Relaxed structures from a DFT study of interstitial H near the interface of amorphous Al2O3 on amorphous InGaZnO4

They can include metastable forms and reference structures, such as a clean host or a free molecule. Learned potentials proposed many of the starting structures, and made any amorphous part.

A periodic cell (Al52Ga20HIn20O158Zn20, net moment 1 μB), relaxed in HSE06:
271
Lattice="11 0 0 0 11 0 0 0 25.6374" pbc="T T T"
O 7.584 9.472 0.216
O 0.266 9.91 0.232
Ga 8.31 3.781 0.323
In 2.6 3.952 0.483
Zn 6.913 0.232 0.646
O 5.705 7.21 0.644
Zn 3.552 0.546 0.658
In 9.409 9.076 1.05
Ga 5.694 5.323 1.068
O 8.984 5.349 1.102
In 3.583 7.527 1.054
O 1.395 7.713 1.109
O 5.845 3.229 1.168
In 10.963 6.138 1.154
O 3.842 5.406 1.273
O 3.067 2.21 1.631
O 9.093 2.698 1.616
Zn 0.003 2.888 1.62
O 3.344 9.812 1.576
O 0.396 0.958 1.727
Zn 1.467 9.641 1.822
O 0.929 4.476 2.184
O 5.815 0.289 2.316
O 9.667 7.545 2.524
O 8.815 10.566 2.485
Ga 5.82 2.11 2.562
O 6.38 5.571 2.859
Zn 8.449 5.815 2.955
Ga 10.38 0.289 3.088
O 4.295 7.705 3.066
Ga 2.856 2.02 3.43
Zn 8.86 2.859 3.523
O 0.423 9.725 3.493
In 4.281 9.88 3.455
O 1.073 6.714 3.705
O 7.172 2.049 3.813
O 4.611 2.664 3.877
Zn 5.005 4.673 3.982
Ga 1.361 4.87 3.967
Ga 10.759 7.978 3.953
O 2.916 0.346 4.121
In 7.39 10.907 4.129
O 9.31 4.547 4.272
Zn 2.891 7.115 4.262
In 6.016 7.33 4.282
O 1.652 3.002 4.363
O 6.036 9.386 4.397
O 10.123 1.452 4.487
O 3.22 5.178 4.565
O 7.898 6.899 5
Zn 1.625 10.181 5.035
O 2.979 8.826 5.128
Ga 5.706 2.4 5.505
O 6.176 4.202 5.53
O 8.752 10.071 5.505
Zn 0.134 2.957 5.673
O 10.629 8.112 5.746
O 6.574 0.871 5.937
O 0.864 4.909 5.885
In 8.245 5.005 5.959
O 5.063 6.839 6.12
In 2.793 4.034 6.373
In 9.777 0.536 6.492
O 4.141 2.321 6.585
In 8.654 8.228 6.567
Zn 0.281 6.539 6.72
O 0.828 10.735 6.726
In 3.873 8.294 6.933
O 9.739 2.596 7.04
Zn 2.746 0.939 7.117
O 1.497 2.535 7.188
O 4.158 10.391 7.296
Zn 5.636 5.395 7.383
O 9.391 6.308 7.367
O 1.733 7.693 7.614
In 6.376 10.818 7.67
O 7.436 4.431 7.788
O 7.061 8.813 7.806
Ga 0.823 9.307 7.921
O 3.992 4.494 8.003
O 8.443 0.419 8.152
In 8.094 2.555 8.513
Ga 4.418 2.718 8.559
O 6.087 1.889 8.656
O 10.14 9.061 8.659
In 0.248 3.017 8.814
Zn 8.561 5.511 9.015
O 4.203 8.324 9.025
O 3.341 1.166 9.114
Ga 3.892 10.219 9.188
O 5.92 6.11 9.275
O 1.982 9.768 9.35
O 10.973 1.093 9.555
O 9.444 3.791 9.637
Zn 2.255 7.591 9.579
In 6.3 8.137 9.642
O 5.706 10.38 9.783
O 1.662 3.901 10.02
In 9.375 10.922 9.989
Zn 1.676 0.511 10.143
O 8.33 7.056 10.227
Ga 9.989 7.907 10.157
O 4.512 3.437 10.373
Ga 4.702 5.294 10.366
O 0.487 6.923 10.403
Zn 6.144 1.233 10.555
O 8.095 1.497 10.59
O 3.222 6.426 10.765
Ga 2.863 3.028 11.191
O 9.746 9.372 11.319
In 1.183 5.323 11.614
O 2.181 1.42 11.719
In 9.196 2.838 11.739
O 3.382 9.356 11.86
O 5.445 5.929 12.029
Zn 7.546 6.266 11.973
Ga 4.226 7.515 11.984
O 5.894 8.481 11.95
O 5.256 1.212 12.237
O 10.946 3.685 12.27
O 8.118 4.511 12.4
Zn 4.99 10.327 12.415
O 2.836 4.263 12.52
O 10.131 1.082 12.798
Ga 0.953 1.265 13.068
Ga 9.793 8.935 13.119
O 8.298 7.751 13.215
Ga 2.287 9.102 13.345
Zn 4.352 4.901 13.437
O 0.542 8.272 13.44
O 3.271 7.346 13.52
Ga 5.935 2.035 13.694
O 0.583 5.609 13.655
O 7.785 2.176 13.78
Ga 6.685 8.427 13.762
O 1.544 10.746 13.923
O 5.874 3.837 14.026
Al 0.06 3.99 14.058
Al 7.758 4.048 14.062
O 6.242 10.175 14.072
O 1.015 2.53 14.347
O 9.49 9.93 14.611
Al 0.645 6.974 14.667
In 9.306 1.062 14.792
O 9.446 3.796 14.849
O 7.48 5.568 15.041
O 3.114 9.22 15.118
O 5.747 7.593 15.219
Al 3.65 7.496 15.333
O 5.314 1.442 15.374
O 4.134 5.689 15.357
O 10.202 7.228 15.627
Al 1.954 10.432 15.663
Al 6.181 10.922 15.669
Al 5.839 5.666 15.819
O 1.98 6.764 15.752
O 3.08 3.4 15.851
Al 1.414 2.523 16.094
O 0.673 4.262 16.116
Al 2.458 5.043 16.101
Al 8.635 6.485 16.072
Al 9.835 8.965 16.073
O 7.819 0.313 16.214
O 2.246 0.995 16.319
Al 4.601 2.75 16.42
O 8.189 8.242 16.372
O 0.475 9.655 16.376
O 10.534 1.867 16.471
Al 9.833 3.57 16.669
O 5.756 4.085 16.779
O 5.531 9.74 16.789
Al 6.506 8.203 16.923
O 8.933 5.131 17.202
O 8.082 2.797 17.254
O 3.966 7.654 17.296
O 6.667 6.373 17.354
Al 7.288 4.311 17.627
O 2.732 10.158 17.698
Al 7.893 1.141 17.768
Al 4.193 9.302 17.844
O 4.297 1.922 17.932
O 2.525 5.207 17.871
Al 2.636 1.049 18.148
O 1.541 2.574 18.069
Al 0.994 9.574 18.084
Al 2.739 6.871 18.339
O 10.32 3.506 18.505
O 10.197 9.079 18.546
O 6.48 0.522 18.639
Al 10.891 1.784 18.631
Al 1.149 4.301 18.636
O 1.38 7.941 18.569
O 9.327 0.789 18.739
O 6.708 8.475 18.704
O 0.865 0.198 18.831
O 0.115 5.742 18.893
Al 7.199 6.774 19.14
Al 9.455 5.045 19.211
O 7.463 4.739 19.335
O 8.938 6.831 19.317
Al 10.696 7.43 19.269
Al 5.112 1.505 19.476
O 4.539 9.341 19.628
Al 9.491 10.276 19.642
Al 6.369 9.954 19.782
O 3.329 0.885 19.888
O 3.461 6.734 19.951
O 5.947 6.387 20.348
H 8.046 1.456 20.413
O 0.445 1.917 20.442
O 1.868 4.247 20.35
O 5.948 2.819 20.458
O 7.999 10.094 20.471
Al 0.968 0.204 20.715
Al 4.841 7.762 20.736
Al 6.147 4.632 20.796
O 2.055 9.761 20.85
O 5.561 0.343 20.867
O 9.765 4.721 20.943
Al 3.75 10.467 20.939
O 0.1 7.483 20.997
Al 2.944 5.475 21.064
O 10.431 10.386 21.082
Al 1.288 3.002 21.476
O 6.186 8.782 21.456
O 4.371 4.584 21.654
Al 6.628 1.667 21.795
Al 0.054 5.789 21.797
Al 1.655 8.177 21.768
O 3.606 8.25 21.998
O 1.815 6.287 22.15
Al 7.588 9.611 22.119
O 8.275 2.411 22.311
O 7.183 4.878 22.309
Al 8.881 4.247 22.413
O 0.991 0.475 22.528
O 2.683 2.459 22.502
O 0.422 3.977 22.637
O 3.86 10.938 22.745
Al 4.151 3.351 22.905
Al 10.601 10.25 22.868
O 7.001 0.11 22.97
O 9.056 9.085 22.984
O 5.615 2.376 23.115
O 9.78 5.951 23.077
Al 2.461 0.852 23.298
O 0.756 8.862 23.269
O 5.036 6.48 23.614
Al 4.151 7.945 23.624
Al 6.575 5.776 23.715
Al 5.36 10.863 23.7
Al 9.284 7.475 23.756
Al 8.728 1.763 23.903
O 10 0.545 24.187
O 9.329 3.574 24.245
O 7.587 7.176 24.186
O 5.373 9.157 24.23
Al 0.118 3.929 24.335
O 4.075 3.474 24.671
O 2.834 8.073 24.756
O 2.143 0.524 24.955
Al 5.724 2.646 25.015
Al 1.044 8.402 25.004
O 6.702 4.631 25.109
O 5.201 0.816 25.206
O 7.507 1.965 25.186
O 1.014 5.131 25.222
O 10.271 7.664 25.221
Al 6.557 8.233 25.178
O 0.594 2.566 25.335
Al 0.442 0.74 25.496

A periodic cell (Al52Ga20HIn20O158Zn20, net moment 1 μB), relaxed in HSE06:
271
Lattice="11 0 0 0 11 0 0 0 25.6374" pbc="T T T"
O 7.582 9.479 0.247
O 0.247 9.907 0.244
Ga 8.281 3.761 0.34
In 2.576 3.962 0.503
O 5.694 7.203 0.622
Zn 6.874 0.219 0.658
Zn 3.548 0.534 0.691
Ga 5.688 5.326 1.101
O 8.994 5.324 1.088
In 10.958 6.123 1.114
In 3.582 7.537 1.06
O 1.389 7.701 1.102
In 9.405 9.067 1.079
O 5.879 3.211 1.194
O 3.835 5.415 1.295
O 3.071 2.213 1.632
O 9.065 2.68 1.632
Zn 10.973 2.893 1.595
O 3.342 9.782 1.578
O 0.385 0.967 1.724
Zn 1.467 9.631 1.819
O 0.931 4.473 2.161
O 5.739 0.289 2.274
O 9.693 7.516 2.529
Ga 5.831 2.083 2.583
O 8.842 10.526 2.573
O 6.412 5.587 2.87
Zn 8.473 5.789 2.938
Ga 10.412 0.295 3.121
O 4.362 7.72 3.075
Ga 2.893 2.023 3.433
In 4.334 9.893 3.443
O 0.453 9.718 3.495
Zn 8.867 2.826 3.554
O 1.146 6.722 3.693
O 7.179 1.988 3.838
O 4.643 2.67 3.895
Ga 1.4 4.877 3.944
Ga 10.804 7.955 3.946
Zn 5.055 4.68 4.01
O 2.95 0.347 4.115
O 1.681 3.011 4.344
O 9.305 4.537 4.263
Zn 2.958 7.127 4.285
In 6.083 7.366 4.31
In 7.498 10.903 4.274
O 6.093 9.428 4.41
O 10.131 1.445 4.528
O 3.26 5.183 4.558
Zn 1.665 10.164 5.019
O 7.948 6.95 5.061
O 3.053 8.844 5.142
Ga 5.765 2.392 5.525
O 6.229 4.196 5.537
Zn 0.149 2.926 5.647
O 10.71 8.105 5.734
O 8.83 10.103 5.677
O 0.882 4.896 5.855
In 8.279 5.04 5.962
O 6.695 0.922 6.052
O 5.114 6.847 6.131
In 2.818 4.03 6.341
O 4.172 2.317 6.565
In 9.854 0.527 6.71
Zn 0.354 6.534 6.704
In 8.767 8.245 6.684
O 0.923 10.741 6.735
In 3.967 8.328 6.951
Zn 2.786 0.927 7.087
O 9.775 2.603 7.082
O 1.525 2.539 7.164
O 4.251 10.413 7.328
Zn 5.666 5.409 7.402
O 9.467 6.28 7.361
O 1.848 7.669 7.589
O 7.468 4.47 7.803
In 6.465 10.867 7.797
O 7.094 8.846 7.872
Ga 0.899 9.263 7.87
O 4.009 4.504 7.978
O 8.508 0.448 8.389
In 8.116 2.601 8.531
Ga 4.423 2.738 8.525
O 10.198 8.926 8.478
O 6.104 1.945 8.665
In 0.31 3.068 8.792
Zn 8.6 5.563 9.004
O 3.349 1.203 9.086
O 4.263 8.361 9.067
Ga 3.931 10.254 9.207
O 5.94 6.122 9.3
O 2.018 9.772 9.327
O 10.985 1.129 9.498
O 9.518 3.871 9.621
Zn 2.305 7.613 9.569
In 6.341 8.153 9.682
O 5.678 10.499 9.918
O 1.739 3.924 10.008
Zn 1.687 0.536 10.059
Ga 10.03 7.963 10.07
O 8.373 7.095 10.219
In 9.396 0.216 10.396
O 4.558 3.438 10.371
Ga 4.739 5.3 10.396
O 0.526 6.971 10.38
Zn 6.063 1.463 10.613
O 8.019 1.757 10.679
O 3.245 6.437 10.779
Ga 2.905 3.023 11.199
O 9.792 9.399 11.273
In 1.288 5.382 11.582
O 2.217 1.397 11.668
In 9.249 3.1 11.673
O 5.92 8.504 11.926
O 3.418 9.377 11.891
Zn 7.547 6.354 11.978
Ga 4.252 7.551 11.99
O 5.462 5.948 12.051
O 0.075 3.692 12.227
O 5.226 1.344 12.332
Zn 5.035 10.416 12.317
O 8.071 4.595 12.419
O 2.902 4.245 12.541
O 10.132 1.084 12.553
Ga 0.964 1.237 12.979
Ga 9.826 8.899 13.069
O 8.28 7.812 13.184
O 0.579 8.272 13.395
Ga 2.314 9.106 13.357
Zn 4.37 4.984 13.476
O 3.317 7.334 13.533
O 0.681 5.633 13.602
Ga 5.92 2.125 13.809
O 7.776 2.242 13.832
Ga 6.672 8.495 13.756
O 1.497 10.736 13.909
Al 0.196 4.002 14.019
O 6.272 10.266 14.026
Al 7.841 4.106 14.102
O 5.901 3.934 14.233
O 0.995 2.434 14.318
O 9.485 9.998 14.495
Al 0.661 6.982 14.644
In 9.352 1.121 14.653
O 9.554 3.89 14.705
O 7.515 5.577 15.088
O 5.67 7.795 15.185
O 3.045 9.203 15.157
Al 3.697 7.484 15.348
O 5.279 1.417 15.447
O 4.186 5.667 15.433
O 10.144 7.313 15.457
Al 6.21 10.928 15.643
O 1.994 6.728 15.737
Al 1.86 10.406 15.659
O 3.043 3.329 15.922
Al 5.885 5.304 15.874
Al 9.758 9.005 15.949
O 0.717 4.227 15.984
Al 1.377 2.449 16.102
Al 2.459 5.008 16.116
Al 8.643 6.507 16.123
O 7.848 0.321 16.178
O 2.227 0.924 16.387
O 10.469 1.884 16.385
O 8.15 8.285 16.38
O 0.377 9.657 16.389
Al 9.918 3.756 16.549
Al 4.433 2.532 16.578
O 8.252 3.045 16.859
Al 6.433 8.128 16.877
O 5.525 9.836 16.886
O 5.559 3.889 16.971
O 9.35 5.355 17.21
O 6.593 6.346 17.251
O 3.915 7.658 17.322
Al 8.204 1.391 17.492
O 2.632 10.056 17.821
Al 6.985 3.597 17.921
O 2.377 5.192 17.889
Al 4.144 9.282 17.906
O 4.154 1.668 18.133
O 1.498 2.522 18.096
Al 0.865 9.498 18.117
H 6.229 10.578 18.208
Al 2.475 0.896 18.309
Al 2.654 6.856 18.336
O 6.742 1.888 18.367
O 10.347 3.533 18.461
O 1.195 7.804 18.506
O 10.126 9.088 18.649
O 9.285 0.877 18.744
Al 10.861 1.812 18.712
O 6.548 8.333 18.7
O 0.725 0.168 18.796
Al 1.137 4.235 18.785
Al 7.109 6.587 19.013
Al 9.374 5.001 19.137
O 7.425 4.667 19.21
O 8.845 6.773 19.267
Al 10.539 7.421 19.334
Al 5.361 1.675 19.422
O 0.152 5.651 19.46
O 4.454 9.287 19.703
Al 9.453 10.36 19.658
O 3.425 6.685 19.939
Al 6.3 9.707 19.904
O 2.831 0.618 20.174
O 5.917 6.31 20.34
O 2.023 4.064 20.368
O 7.956 10.023 20.422
O 0.379 1.92 20.465
O 5.796 0.424 20.557
O 5.857 2.914 20.612
Al 1.006 0.194 20.686
Al 4.801 7.663 20.75
O 1.751 9.472 20.781
O 9.491 4.603 20.909
Al 6.021 4.661 20.97
Al 3.41 10.106 21.025
Al 2.867 5.445 21.061
O 10.742 7.534 21.092
O 10.346 10.534 21.117
Al 1.307 2.917 21.512
Al 10.848 5.71 21.549
O 6.176 8.715 21.467
Al 6.59 1.648 21.83
O 4.292 4.644 21.779
Al 1.312 8.072 21.782
O 1.635 6.284 21.989
O 3.606 8.332 21.971
Al 7.598 9.583 22.105
O 8.21 2.341 22.302
Al 8.779 4.2 22.44
O 7.09 4.849 22.409
O 1.055 0.385 22.515
O 2.662 2.451 22.606
O 0.361 3.941 22.554
O 3.875 10.888 22.677
O 6.911 0.067 22.894
Al 10.57 10.28 22.864
Al 4.119 3.352 22.973
O 9.72 5.885 23.032
O 9.028 9.092 23.006
O 5.556 2.328 23.148
Al 2.494 0.814 23.301
O 0.659 8.836 23.301
O 5.019 6.536 23.571
Al 4.124 7.993 23.614
Al 9.294 7.442 23.718
Al 5.327 10.85 23.702
Al 6.54 5.809 23.785
Al 8.729 1.769 23.904
O 10.006 0.556 24.173
O 9.297 3.548 24.234
O 7.586 7.191 24.196
Al 0.099 3.939 24.268
O 5.358 9.164 24.257
O 4.089 3.498 24.727
O 2.804 8.083 24.74
O 2.15 0.504 24.961
Al 5.704 2.62 25.049
Al 1.012 8.395 25.019
O 5.169 0.801 25.203
O 7.487 1.938 25.177
O 6.687 4.651 25.154
O 1.012 5.123 25.177
O 10.249 7.639 25.221
Al 6.56 8.248 25.189
O 0.569 2.573 25.305
Al 0.445 0.744 25.495

A periodic cell (Al52Ga20HIn20O158Zn20, charge -1), relaxed in HSE06:
271
Lattice="11 0 0 0 11 0 0 0 25.6374" pbc="T T T"
Ga 8.277 3.736 0.322
O 7.561 9.457 0.255
O 0.224 9.893 0.255
In 2.564 3.95 0.496
Zn 6.834 0.199 0.624
O 5.686 7.196 0.641
Zn 3.532 0.52 0.672
Ga 5.677 5.318 1.091
O 8.978 5.307 1.077
In 10.937 6.105 1.091
In 3.565 7.522 1.076
O 1.359 7.686 1.115
In 9.384 9.048 1.079
O 5.854 3.206 1.196
O 3.823 5.401 1.305
O 3.053 2.198 1.626
O 9.055 2.673 1.64
Zn 10.964 2.877 1.597
O 3.325 9.772 1.582
O 0.371 0.951 1.728
Zn 1.452 9.623 1.818
O 0.915 4.466 2.162
O 5.713 0.278 2.254
O 9.679 7.497 2.533
Ga 5.824 2.067 2.574
O 8.84 10.497 2.595
O 6.407 5.578 2.869
Zn 8.465 5.764 2.924
Ga 10.406 0.28 3.128
O 4.355 7.714 3.083
Ga 2.888 2.01 3.427
In 4.332 9.889 3.435
O 0.45 9.705 3.502
Zn 8.857 2.81 3.557
O 1.151 6.714 3.708
O 7.168 1.965 3.835
O 4.639 2.656 3.891
Ga 1.397 4.868 3.939
Ga 10.8 7.939 3.94
Zn 5.054 4.665 4.003
O 2.949 0.338 4.12
O 1.68 3 4.343
O 9.291 4.525 4.261
Zn 2.961 7.117 4.303
In 6.083 7.356 4.305
In 7.508 10.889 4.292
O 6.094 9.42 4.402
O 10.124 1.435 4.532
O 3.259 5.169 4.553
Zn 1.664 10.149 5.02
O 7.939 6.946 5.08
O 3.057 8.838 5.15
Ga 5.763 2.377 5.52
O 6.228 4.181 5.534
Zn 0.144 2.911 5.646
O 10.706 8.092 5.729
O 8.835 10.1 5.704
O 0.878 4.883 5.851
In 8.277 5.034 5.963
O 6.694 0.91 6.059
O 5.109 6.836 6.125
In 2.816 4.011 6.33
O 4.171 2.302 6.56
In 9.864 0.516 6.746
Zn 0.36 6.526 6.7
In 8.771 8.235 6.695
O 0.93 10.729 6.739
In 3.978 8.324 6.955
Zn 2.788 0.913 7.088
O 9.774 2.595 7.087
O 1.522 2.527 7.162
O 4.255 10.407 7.332
Zn 5.664 5.4 7.402
O 9.476 6.267 7.361
O 1.854 7.659 7.589
O 7.473 4.465 7.805
In 6.471 10.864 7.812
O 7.094 8.838 7.877
Ga 0.907 9.252 7.877
O 4.005 4.492 7.962
O 8.509 0.442 8.411
In 8.121 2.599 8.544
Ga 4.422 2.733 8.522
O 10.205 8.914 8.475
O 6.106 1.948 8.663
In 0.318 3.065 8.799
Zn 8.613 5.556 9.007
O 3.348 1.198 9.081
O 4.27 8.358 9.065
Ga 3.936 10.249 9.214
O 5.939 6.112 9.292
O 2.023 9.766 9.332
O 10.988 1.111 9.471
O 9.527 3.866 9.627
Zn 2.315 7.604 9.571
In 6.348 8.141 9.689
O 5.68 10.509 9.915
O 1.745 3.925 10.009
Zn 1.689 0.535 10.059
Ga 10.039 7.966 10.08
O 8.385 7.092 10.211
In 9.409 0.232 10.431
O 4.56 3.435 10.363
Ga 4.751 5.295 10.408
O 0.534 6.968 10.378
Zn 6.063 1.47 10.617
O 8.02 1.769 10.682
O 3.257 6.435 10.778
Ga 2.912 3.027 11.205
O 9.814 9.403 11.278
In 1.298 5.388 11.594
O 2.215 1.402 11.661
In 9.254 3.102 11.696
O 5.944 8.489 11.892
O 3.443 9.374 11.887
O 5.478 5.943 12.047
Zn 7.561 6.363 11.983
Ga 4.272 7.546 11.995
O 0.084 3.7 12.233
O 5.221 1.359 12.33
Zn 5.053 10.421 12.33
O 8.097 4.614 12.423
O 10.145 1.085 12.536
O 2.918 4.255 12.538
Ga 0.977 1.234 12.989
Ga 9.851 8.909 13.085
O 8.311 7.823 13.166
O 0.599 8.269 13.385
Ga 2.331 9.102 13.35
Zn 4.365 5.013 13.504
O 3.335 7.311 13.53
O 0.685 5.641 13.607
Ga 6.695 8.488 13.738
Ga 5.928 2.147 13.804
O 7.791 2.254 13.799
O 1.524 10.739 13.904
Al 0.208 4.009 14.033
O 6.318 10.27 13.967
Al 7.852 4.115 14.106
O 5.918 3.956 14.204
O 1.004 2.439 14.317
O 9.536 10.013 14.511
In 9.358 1.138 14.666
O 9.564 3.87 14.707
Al 0.678 6.991 14.652
O 7.555 5.576 15.095
O 5.723 7.673 15.105
O 3.076 9.205 15.113
O 5.298 1.435 15.437
Al 3.724 7.503 15.37
O 4.191 5.674 15.46
O 10.165 7.324 15.467
Al 6.224 10.924 15.607
O 2.013 6.749 15.738
Al 1.921 10.411 15.662
O 3.057 3.351 15.908
Al 5.913 5.371 15.876
O 0.727 4.245 15.978
Al 9.803 9.018 15.976
O 7.862 0.355 16.142
Al 1.399 2.465 16.104
Al 2.476 5.03 16.131
Al 8.647 6.531 16.145
O 2.25 0.941 16.374
O 10.49 1.899 16.393
O 8.178 8.312 16.374
O 0.443 9.651 16.386
Al 4.458 2.572 16.576
Al 9.923 3.766 16.562
O 5.53 9.733 16.648
Al 6.439 8.17 16.828
O 8.259 3.061 16.879
O 5.597 3.925 16.948
O 9.365 5.372 17.217
O 6.64 6.395 17.244
O 3.959 7.72 17.329
Al 8.2 1.396 17.483
O 2.733 10.082 17.818
Al 6.977 3.591 17.95
O 2.387 5.229 17.897
Al 4.327 9.384 17.948
O 4.139 1.778 18.142
O 1.505 2.544 18.077
Al 0.944 9.512 18.113
Al 2.515 0.916 18.298
Al 2.716 6.903 18.339
O 6.763 1.879 18.377
O 10.354 3.547 18.46
O 1.236 7.824 18.522
O 10.156 9.102 18.618
H 5.564 10.758 18.595
O 9.307 0.864 18.704
Al 10.875 1.814 18.671
O 6.487 8.405 18.67
O 0.767 0.178 18.769
Al 1.141 4.257 18.776
Al 7.096 6.67 19.014
Al 9.37 5.033 19.126
O 7.405 4.699 19.22
O 8.843 6.816 19.265
Al 10.567 7.445 19.329
Al 5.376 1.536 19.398
O 0.145 5.673 19.445
Al 9.425 10.351 19.628
O 4.376 9.197 19.808
Al 6.196 9.799 19.884
O 3.428 6.662 19.957
O 2.839 0.63 20.177
O 0.367 1.913 20.438
O 1.996 4.059 20.371
O 5.928 6.348 20.354
O 7.899 10.066 20.369
O 5.867 2.909 20.57
Al 0.993 0.196 20.662
O 5.752 0.463 20.749
Al 4.776 7.668 20.791
O 1.735 9.489 20.8
O 9.492 4.622 20.893
Al 6.058 4.657 20.906
Al 3.389 10.121 21.032
Al 2.865 5.424 21.06
O 10.779 7.549 21.09
O 10.322 10.532 21.088
Al 1.286 2.898 21.503
Al 10.846 5.727 21.53
O 6.145 8.757 21.497
Al 6.571 1.702 21.831
O 4.302 4.645 21.769
Al 1.375 8.057 21.797
O 1.622 6.242 22.001
O 3.518 8.265 22.027
Al 7.584 9.621 22.069
O 8.212 2.349 22.292
Al 8.795 4.19 22.426
O 7.1 4.844 22.385
O 1.028 0.401 22.5
O 2.652 2.45 22.607
O 0.312 3.888 22.554
O 3.845 10.86 22.702
Al 10.563 10.262 22.832
O 6.966 0.084 22.972
Al 4.11 3.36 22.959
O 9.723 5.882 23.022
O 9.017 9.081 22.964
O 5.558 2.36 23.162
Al 2.472 0.809 23.296
O 0.664 8.835 23.305
O 5.021 6.529 23.614
Al 4.104 7.973 23.647
Al 9.282 7.441 23.693
Al 5.331 10.835 23.681
Al 6.543 5.788 23.764
Al 8.682 1.721 23.885
O 9.986 0.533 24.168
O 9.277 3.526 24.242
O 7.584 7.172 24.197
Al 0.078 3.905 24.266
O 5.334 9.157 24.273
O 4.066 3.499 24.723
O 2.785 8.061 24.774
O 2.121 0.486 24.956
Al 5.688 2.627 25.043
Al 0.992 8.388 25.022
O 6.672 4.634 25.146
O 5.148 0.798 25.183
O 7.471 1.931 25.189
O 0.994 5.096 25.17
O 10.231 7.633 25.209
Al 6.543 8.225 25.179
O 0.552 2.553 25.316
Al 0.417 0.726 25.487
